Relaxed structures: Mg3AsSb

In Mg3AsSb, one As atom in 6 was replaced by Si, S or Sn. All runs used one cell of 30 atoms, in which the atoms and the lattice relaxed.

Mg3AsSb (Pm), relaxed in PBEsol (VASP):
{"group": "Pm", "cell": {"a": 4.367, "b": 4.61, "c": 6.514, "beta": 90.14}, "sites": [["As", "1b", 0.0006, 0.5, 0.3696], ["Mg", "1a", 0.9996, 0, 0.1572], ["Mg", "1b", 0.4998, 0.5, 0.1262], ["Mg", "1b", 0.5016, 0.5, 0.6155], ["Sb", "1a", 0.4985, 0, 0.8754]]}

Mg3AsSb (Pm), relaxed in r2SCAN (VASP):
{"group": "Pm", "cell": {"a": 4.378, "b": 4.612, "c": 6.519, "beta": 90.02}, "sites": [["As", "1b", 0, 0.5, 0.3679], ["Mg", "1a", 0.0001, 0, 0.157], ["Mg", "1b", 0.4999, 0.5, 0.1267], ["Mg", "1b", 0.5, 0.5, 0.6152], ["Sb", "1a", 0.5001, 0, 0.8771]]}

Si substituting for As in Mg3AsSb (Pm), 1 in 6, relaxed in PBEsol (VASP):
30
Lattice="-4.2806 4.649 6.5887 -4.2806 -4.649 6.5887 8.5397 4.649 6.5746" pbc="T T T"
Mg -0.004 0.039 1.187
Mg -2.091 2.324 4.029
Mg 2.106 2.324 4.009
Mg -2.135 -2.324 4.059
Sb -2.195 0.004 5.743
Mg -2.235 -2.324 7.432
Mg -2.182 2.324 7.364
Mg 2.134 2.324 7.367
Mg -0.032 -0.016 7.646
Mg -0.032 4.665 7.646
Mg 4.288 4.666 7.67
Mg -4.285 -0.039 7.776
As -4.285 2.324 9.026
As -0.012 2.324 8.976
As 4.275 2.324 8.984
Si -4.284 -2.324 9.064
Mg -2.136 2.324 10.622
Mg 2.126 2.324 10.621
Mg 2.114 6.973 10.604
Sb -6.475 -0.004 12.331
Sb -2.137 0.006 12.331
Sb 2.144 -0.007 12.312
Sb -2.137 4.643 12.331
Sb 2.144 4.656 12.312
Mg 2.15 6.973 13.949
Mg -2.142 2.324 13.987
Mg 2.201 2.324 14.016
Mg 0.008 4.632 14.259
As -4.287 2.324 15.571
As -0.013 2.324 15.59

S substituting for As in Mg3AsSb (Pm), 1 in 6, relaxed in PBEsol (VASP):
30
Lattice="-4.3582 4.5938 6.4105 -4.3582 -4.5938 6.4105 8.8693 4.5938 6.5143" pbc="T T T"
Mg 0.177 -0.009 0.998
Mg -2.118 -2.29 3.927
Mg 2.091 2.303 3.904
Sb -2.05 0.097 5.486
Mg -2.107 -2.29 7.045
Mg -1.982 2.303 7.247
Mg 2.352 2.303 7.277
Mg -4.182 0.022 7.409
Mg 0.093 0.033 7.401
Mg 0.093 4.574 7.401
Mg 4.493 4.597 7.492
S -4.147 -2.29 8.56
As -4.224 2.303 8.815
As 0.171 2.303 8.841
As 4.537 2.303 8.874
Mg -2.03 2.303 10.387
Mg 2.358 2.303 10.47
Mg 1.926 6.897 10.462
Mg 4.942 6.897 11.363
Sb -6.408 -0.085 11.896
Sb -2.023 -0.019 12.018
Sb -2.023 4.626 12.018
Sb 2.437 0.036 12.176
Sb 2.437 4.571 12.176
Mg -2.178 2.303 13.644
Mg 2.416 6.897 13.762
Mg 0.134 4.603 13.902
Mg 2.333 2.303 14.045
As -4.415 2.303 15.158
As -0.089 2.303 15.254

Sn substituting for As in Mg3AsSb (Pm), 1 in 6, spin-polarized, relaxed in PBEsol (VASP):
30
Lattice="-4.3073 4.6146 6.444 -4.3073 -4.6146 6.444 8.9542 4.6146 6.6724" pbc="T T T"
Mg 0.026 -0.01 0.974
Mg -2.215 -2.307 3.94
Mg -2.593 2.307 4.069
Mg 2.473 2.307 4.098
Sb -1.988 -0.008 5.636
Mg -2.041 2.307 7.302
Mg -2.093 -2.307 7.371
Mg -4.281 0.01 7.418
Mg 2.351 2.307 7.385
Mg 0.173 0.013 7.519
Mg 0.173 4.602 7.519
Mg 4.576 4.615 7.61
As -4.289 2.307 8.809
As 0.122 2.307 8.926
As 4.549 2.307 8.99
Sn -4.328 -2.307 9.194
Mg -2.131 2.307 10.479
Mg 2.26 6.922 10.543
Mg 2.32 2.307 10.57
Sb -6.296 0.008 12.08
Sb -1.897 0.009 12.192
Sb 2.495 -0.002 12.24
Sb -1.897 4.606 12.192
Sb 2.495 4.617 12.24
Mg -1.918 2.307 13.801
Mg 2.465 6.922 13.872
Mg 2.468 2.307 13.967
Mg 0.269 4.614 14.054
As -4.123 2.307 15.283
As 0.161 2.307 15.418

Sn substituting for As in Mg3AsSb (Pm), 1 in 6, spin-polarized, relaxed in r2SCAN (VASP):
30
Lattice="-4.3949 4.6074 6.5138 -4.3949 -4.6074 6.5138 8.9462 4.6074 6.6175" pbc="T T T"
Mg 0 -0.023 0.913
Mg -2.207 -2.304 3.981
Mg -2.541 2.304 4.085
Mg 2.5 2.304 4.099
Sb -2.107 -0.014 5.714
Mg -2.154 -2.304 7.427
Mg -4.395 0.023 7.427
Mg -2.125 2.304 7.365
Mg 2.286 2.304 7.404
Mg 0.093 0.01 7.548
Mg 0.093 4.598 7.548
Mg 4.505 4.608 7.612
As -4.38 2.304 8.869
As 0.06 2.304 8.952
As 4.508 2.304 8.989
Sn -4.401 -2.304 9.226
Mg -2.187 2.304 10.545
Mg 2.278 2.304 10.591
Mg 2.238 6.911 10.565
Sb -6.502 0.014 12.227
Sb -2.073 0.009 12.286
Sb 2.312 -0.002 12.291
Sb -2.073 4.599 12.286
Sb 2.312 4.61 12.291
Mg -2.071 2.304 13.903
Mg 2.325 6.911 13.928
Mg 2.322 2.304 14.002
Mg 0.111 4.607 14.126
As -4.269 2.304 15.401
As 0.043 2.304 15.494
